Relaxed crystal structures

TiTaMo (P4/nmm), relaxed in r2SCAN:
{"group": "P4/nmm", "origin": 2, "cell": {"a": 3.22, "c": 9.745}, "sites": [["Ti", "2c", 0.25, 0.25, 0.0983], ["Mo", "2c", 0.25, 0.25, 0.7522], ["Ta", "2c", 0.25, 0.25, 0.4081]]}
